Relaxed structures: C2/m Pt3Si(11-1) on P21/c MoO2(10-1)

2 cells of Pt3Si(11-1) on 2 of MoO2(10-1), with [1-10] along [101]; the film is strained by +1.7% and −0.3% in the plane and −0.6% along its normal. The learned potential PET-MAD placed the film on the substrate, for up to three pairs of terminations. DFT then relaxed up to 6 Å on each side of the interface, with the rest of the substrate held and the rest of the film rigid, and the same atoms of each slab alone.

The interface (20 Mo, 40 O, 36 Pt and 12 Si atoms), relaxed in r2SCAN+rVV10:
108
Lattice="0 5.5687 0 -9.7303 0 0 0 0 38.4" pbc="T T F"
O -7.228 3.88 6.798
O -2.363 3.88 6.798
O -6.726 1.195 7.097
O -1.861 1.195 7.097
Mo -7.285 5.237 8.117
Mo -2.42 5.237 8.117
Mo -7.229 2.646 8.263
Mo -2.364 2.646 8.263
O -8.385 1.166 8.99
O -3.52 1.166 8.99
O -8.429 3.983 9.153
O -3.564 3.983 9.153
O -5.944 5.324 9.415
O -1.079 5.324 9.415
O -5.864 2.633 9.539
O -0.999 2.633 9.539
Mo -9.72 1.041 10.524
Mo -4.855 1.041 10.524
Mo -4.906 4.136 10.645
Mo -0.041 4.136 10.645
O -8.761 2.561 11.504
O -3.896 2.561 11.504
O -8.648 5.424 11.663
O -3.783 5.424 11.663
O -6.242 1.197 11.842
O -1.377 1.197 11.842
O -6.33 4.048 12.001
O -1.464 4.048 12.001
Mo -7.336 2.472 12.903
Mo -2.471 2.472 12.903
Mo -7.26 0.005 13.067
Mo -2.395 0.005 13.067
O -8.29 3.991 13.909
O -3.428 3.991 13.91
O -8.412 1.283 14.046
O -3.542 1.282 14.064
O -5.973 2.618 14.32
O -1.105 2.629 14.314
O -5.861 5.479 14.46
O -0.992 5.481 14.455
Mo -9.673 3.906 15.322
Mo -4.81 3.903 15.321
Mo -4.9 1.43 15.497
Mo -0.022 1.439 15.48
O -8.681 5.443 16.273
O -3.81 5.41 16.279
O -8.515 2.683 16.379
O -3.672 2.703 16.393
O -6.102 4.062 16.824
O -1.239 4.085 16.813
O -6.228 1.324 16.965
O -1.343 1.346 16.958
Mo -7.344 5.298 17.739
Mo -2.468 5.369 17.745
Mo -7.28 2.894 17.894
Mo -2.399 2.902 17.861
O -3.525 1.306 18.466
O -8.684 4.091 18.524
O -8.524 1.288 18.613
O -3.841 4.112 18.656
Si -9.335 1.242 20.056
Si -4.497 4.237 20.166
Pt -6.456 5.521 20.216
Pt -6.3 2.706 20.336
Pt -1.48 2.671 20.28
Pt -1.476 5.409 20.347
Pt -3.951 1.145 20.479
Pt -8.826 4.027 20.577
Pt -8.071 1.339 22.078
Pt -3.187 4.028 22.124
Si -2.571 1.729 22.349
Si -7.408 4.608 22.416
Pt -5.279 0.371 22.668
Pt -0.431 3.204 22.72
Pt -0.718 0.327 23.053
Pt -5.583 3.069 23.065
Pt -3.176 0.6 24.346
Pt -8.037 3.386 24.353
Pt -8.306 0.562 24.865
Pt -3.444 3.341 24.881
Si -6.22 1.761 24.96
Si -1.355 4.545 24.96
Pt -0.891 2.168 25.087
Pt -5.756 4.952 25.087
Pt -4.552 1.48 26.69
Pt -9.417 4.264 26.69
Si -8.954 1.888 26.82
Si -4.089 4.672 26.82
Pt -1.983 0.331 26.887
Pt -6.848 3.115 26.887
Pt -7.16 0.229 27.503
Pt -2.295 3.013 27.503
Pt -9.648 0.732 28.73
Pt -4.783 3.516 28.73
Pt -5.11 0.69 29.225
Pt -0.245 3.474 29.225
Pt -7.36 2.393 29.407
Pt -2.494 5.178 29.407
Si -2.968 1.96 29.567
Si -7.833 4.745 29.567
Pt -1.134 1.486 31.165
Pt -5.999 4.27 31.165
Pt -8.139 0.665 31.391
Si -6.009 1.836 31.361
Pt -3.274 3.45 31.391
Si -1.144 4.62 31.361
Pt -3.96 0.732 31.621
Pt -8.825 3.516 31.621

The slab of P21/c MoO2(10-1) alone (20 Mo and 40 O atoms), relaxed in r2SCAN+rVV10:
60
Lattice="0 5.5687 0 -9.7303 0 0 0 0 25.6" pbc="T T F"
O -7.228 3.88 6.617
O -2.363 3.88 6.617
O -6.726 1.195 6.916
O -1.861 1.195 6.916
Mo -7.285 5.237 7.936
Mo -2.42 5.237 7.936
Mo -7.229 2.646 8.082
Mo -2.364 2.646 8.082
O -8.385 1.166 8.809
O -3.52 1.166 8.809
O -8.429 3.983 8.972
O -3.564 3.983 8.972
O -5.944 5.324 9.233
O -1.079 5.324 9.233
O -5.864 2.633 9.358
O -0.999 2.633 9.358
Mo -9.72 1.041 10.343
Mo -4.855 1.041 10.343
Mo -4.906 4.136 10.464
Mo -0.041 4.136 10.464
O -8.761 2.561 11.322
O -3.896 2.561 11.322
O -8.648 5.424 11.482
O -3.783 5.424 11.482
O -6.242 1.197 11.661
O -1.377 1.197 11.661
O -6.33 4.048 11.819
O -1.464 4.048 11.819
Mo -7.336 2.472 12.722
Mo -2.471 2.472 12.722
Mo -7.26 0.005 12.885
Mo -2.395 0.005 12.885
O -8.282 3.996 13.755
O -3.417 3.996 13.755
O -8.383 1.287 13.915
O -3.518 1.287 13.915
O -5.955 2.622 14.108
O -1.09 2.622 14.108
O -5.845 5.496 14.286
O -0.98 5.496 14.286
Mo -9.704 3.908 15.152
Mo -4.839 3.908 15.152
Mo -4.867 1.456 15.27
Mo -0.002 1.456 15.27
O -8.752 5.423 16.219
O -3.887 5.423 16.219
O -8.609 2.748 16.326
O -3.743 2.748 16.326
O -6.196 4.08 16.598
O -1.331 4.08 16.599
O -6.235 1.343 16.807
O -1.37 1.343 16.807
Mo -7.385 5.448 17.512
Mo -2.519 5.448 17.512
Mo -7.306 2.839 17.739
Mo -2.441 2.839 17.739
O -8.111 1.32 18.534
O -3.246 1.32 18.534
O -7.14 4.233 18.969
O -2.275 4.234 18.969

The strained slab of C2/m Pt3Si(11-1) alone (36 Pt and 12 Si atoms), relaxed in r2SCAN+rVV10:
48
Lattice="0 5.5687 0 -9.7303 0 0 0 0 25.6" pbc="T T F"
Pt -1.324 2.561 7.072
Pt -6.189 5.346 7.072
Si -8.983 1.488 7.34
Pt -6.873 2.656 7.3
Si -4.118 4.273 7.34
Pt -2.007 5.44 7.3
Pt -4.134 1.851 7.547
Pt -8.999 4.635 7.547
Si -2.29 1.359 9.133
Si -7.155 4.143 9.133
Pt -7.614 0.924 9.302
Pt -2.749 3.708 9.302
Pt -0.133 2.636 9.454
Pt -4.998 5.421 9.454
Pt -5.346 2.591 9.964
Pt -0.481 5.376 9.965
Pt -2.983 0.324 11.193
Pt -7.848 3.108 11.193
Pt -8.162 0.214 11.839
Pt -3.297 2.998 11.839
Si -6.062 1.437 11.863
Si -1.197 4.222 11.863
Pt -0.733 1.844 11.99
Pt -5.598 4.629 11.99
Pt -4.394 1.156 13.593
Pt -9.259 3.94 13.593
Si -8.797 1.564 13.723
Si -3.932 4.349 13.723
Pt -1.825 0.008 13.79
Pt -6.69 2.792 13.79
Pt -2.137 2.69 14.406
Pt -7.002 5.474 14.406
Pt -9.491 0.408 15.633
Pt -4.625 3.193 15.633
Pt -4.953 0.366 16.128
Pt -0.087 3.151 16.128
Pt -7.202 2.07 16.31
Pt -2.337 4.854 16.31
Si -2.81 1.637 16.471
Si -7.676 4.421 16.471
Pt -0.977 1.162 18.067
Pt -5.842 3.946 18.067
Pt -7.982 0.342 18.294
Si -5.851 1.512 18.264
Pt -3.116 3.126 18.294
Si -0.986 4.297 18.264
Pt -3.803 0.408 18.524
Pt -8.668 3.192 18.524

The interface (20 Mo, 40 O, 36 Pt and 12 Si atoms), relaxed in r2SCAN+rVV10:
108
Lattice="0 5.5687 0 -9.7303 0 0 0 0 38.4" pbc="T T F"
O -7.228 3.88 6.82
O -2.363 3.88 6.82
O -6.726 1.195 7.118
O -1.861 1.195 7.118
Mo -7.285 5.237 8.139
Mo -2.42 5.237 8.139
Mo -7.229 2.646 8.285
Mo -2.364 2.646 8.285
O -8.385 1.166 9.011
O -3.52 1.166 9.011
O -8.429 3.983 9.175
O -3.564 3.983 9.175
O -5.944 5.324 9.436
O -1.079 5.324 9.436
O -5.864 2.633 9.561
O -0.999 2.633 9.561
Mo -9.72 1.041 10.546
Mo -4.855 1.041 10.546
Mo -4.906 4.136 10.667
Mo -0.041 4.136 10.667
O -8.761 2.561 11.525
O -3.896 2.561 11.525
O -8.648 5.424 11.685
O -3.783 5.424 11.685
O -6.242 1.197 11.864
O -1.377 1.197 11.864
O -6.33 4.048 12.022
O -1.464 4.048 12.022
Mo -7.336 2.472 12.925
Mo -2.471 2.472 12.925
Mo -7.26 0.005 13.088
Mo -2.395 0.005 13.088
O -8.299 3.996 13.924
O -3.43 3.989 13.925
O -8.412 1.287 14.084
O -3.555 1.286 14.062
O -5.981 2.628 14.342
O -1.106 2.632 14.349
O -5.861 5.482 14.484
O -1 5.499 14.491
Mo -9.671 3.927 15.344
Mo -4.812 3.907 15.341
Mo -4.885 1.444 15.495
Mo -0.026 1.452 15.524
O -8.676 5.427 16.292
O -3.77 5.431 16.262
O -8.503 2.743 16.398
O -3.641 2.684 16.385
O -6.098 4.088 16.854
O -1.236 4.104 16.851
O -6.193 1.347 17.003
O -1.36 1.36 16.997
Mo -2.518 5.352 17.741
Mo -7.331 5.378 17.77
Mo -7.272 2.909 17.897
Mo -2.426 2.937 17.896
O -8.445 1.33 18.394
O -3.887 4.123 18.453
O -3.665 1.312 18.606
O -8.736 4.134 18.661
Si -4.437 1.097 20.065
Si -9.346 3.863 20.172
Pt -1.605 2.629 20.333
Pt -6.463 5.426 20.296
Pt -8.74 1.484 20.389
Pt -3.94 4.298 20.448
Pt -6.24 2.619 20.603
Pt -1.402 5.404 20.667
Pt -3.614 2.04 22.087
Pt -8.447 4.85 22.11
Si -0.429 0.997 22.559
Si -5.301 3.762 22.576
Pt -8.033 2.214 22.8
Pt -3.172 4.99 22.83
Pt -5.776 0.555 22.946
Pt -0.897 3.352 22.968
Pt -2.005 1.244 24.459
Pt -6.875 4.024 24.465
Si -7.393 0.831 24.687
Pt -4.609 2.454 24.72
Si -2.529 3.603 24.7
Pt -9.472 5.249 24.726
Pt -9.254 2.517 25.264
Pt -4.389 5.301 25.264
Pt -6.69 2.071 26.53
Pt -1.825 4.855 26.53
Si -3.647 0.97 27.083
Pt -1.562 2.118 27.101
Si -8.513 3.755 27.083
Pt -6.427 4.902 27.101
Pt -9.015 0.568 27.367
Pt -4.149 3.352 27.367
Pt -5.308 1.228 28.769
Pt -0.443 4.012 28.769
Pt -7.849 2.469 29.029
Pt -2.983 5.253 29.029
Si -0.803 0.837 29.282
Si -5.668 3.622 29.282
Pt -2.656 2.484 29.618
Pt -7.521 5.268 29.618
Pt -0.202 2.316 31.087
Pt -5.067 5.1 31.087
Pt -4.809 2.366 31.264
Pt -9.674 5.151 31.264
Si -6.888 1.063 31.42
Si -2.023 3.847 31.42
Pt -2.558 0.503 31.573
Pt -7.423 3.288 31.573

The strained slab of C2/m Pt3Si(11-1) alone (36 Pt and 12 Si atoms), relaxed in r2SCAN+rVV10:
48
Lattice="0 5.5687 0 -9.7303 0 0 0 0 25.6" pbc="T T F"
Pt -8.704 1.545 7.148
Pt -3.838 4.33 7.148
Si -3.798 1.072 7.189
Si -8.664 3.856 7.19
Pt -1.668 2.19 7.306
Pt -6.533 4.973 7.306
Pt -5.929 2.183 7.515
Pt -1.065 4.968 7.515
Si -0.568 1.113 9.176
Pt -3.584 2.347 9.237
Si -5.434 3.898 9.175
Pt -8.448 5.132 9.237
Pt -7.974 2.3 9.631
Pt -3.109 5.084 9.631
Pt -5.702 0.647 9.842
Pt -0.836 3.431 9.841
Pt -1.851 1.241 11.293
Pt -6.716 4.026 11.293
Si -7.385 0.851 11.524
Si -2.52 3.635 11.524
Pt -4.529 2.389 11.74
Pt -9.395 5.173 11.74
Pt -9.197 2.485 12.143
Pt -4.332 5.27 12.143
Pt -6.633 2.039 13.409
Pt -1.768 4.824 13.409
Si -3.591 0.939 13.962
Pt -1.505 2.086 13.98
Si -8.456 3.723 13.962
Pt -6.37 4.87 13.98
Pt -8.958 0.536 14.246
Pt -4.093 3.321 14.246
Pt -5.251 1.196 15.648
Pt -0.386 3.981 15.648
Pt -7.792 2.437 15.907
Pt -2.927 5.222 15.907
Si -0.746 0.806 16.16
Si -5.611 3.59 16.16
Pt -2.599 2.452 16.497
Pt -7.464 5.237 16.497
Pt -0.145 2.284 17.965
Pt -5.01 5.069 17.965
Pt -4.752 2.335 18.143
Pt -9.617 5.119 18.143
Si -6.831 1.032 18.299
Si -1.966 3.816 18.299
Pt -2.501 0.472 18.452
Pt -7.366 3.256 18.452
